Relaxed structures from a DFT study of a free-standing 0.43 nm diameter [100] nanowire of CuAl2 (I4/mcm); 6 atoms per repeat

They can include metastable forms, forms that only their symmetry keeps from distorting, and reference structures, such as a clean host or a free molecule. Many lattices were held, and may come from another functional.

A wire (4 Al and 2 Cu atoms), relaxed in PBEsol:
6
Lattice="5.995 0 0 0 15.1 0 0 -7.55 13.077" pbc="T F F"
Al 4.493 3.775 4.912
Al 1.975 3.775 5.498
Cu 0 2.609 6.538
Cu 0 4.941 6.539
Al 4.02 3.775 7.579
Al 1.502 3.775 8.165

A wire (4 Al and 2 Cu atoms), relaxed in r2SCAN:
6
Lattice="5.995 0 0 0 15.1 0 0 -7.55 13.077" pbc="T F F"
Al 4.466 3.776 4.95
Al 1.961 3.775 5.483
Cu 0 2.608 6.538
Cu 0 4.942 6.539
Al 4.034 3.775 7.594
Al 1.529 3.775 8.127
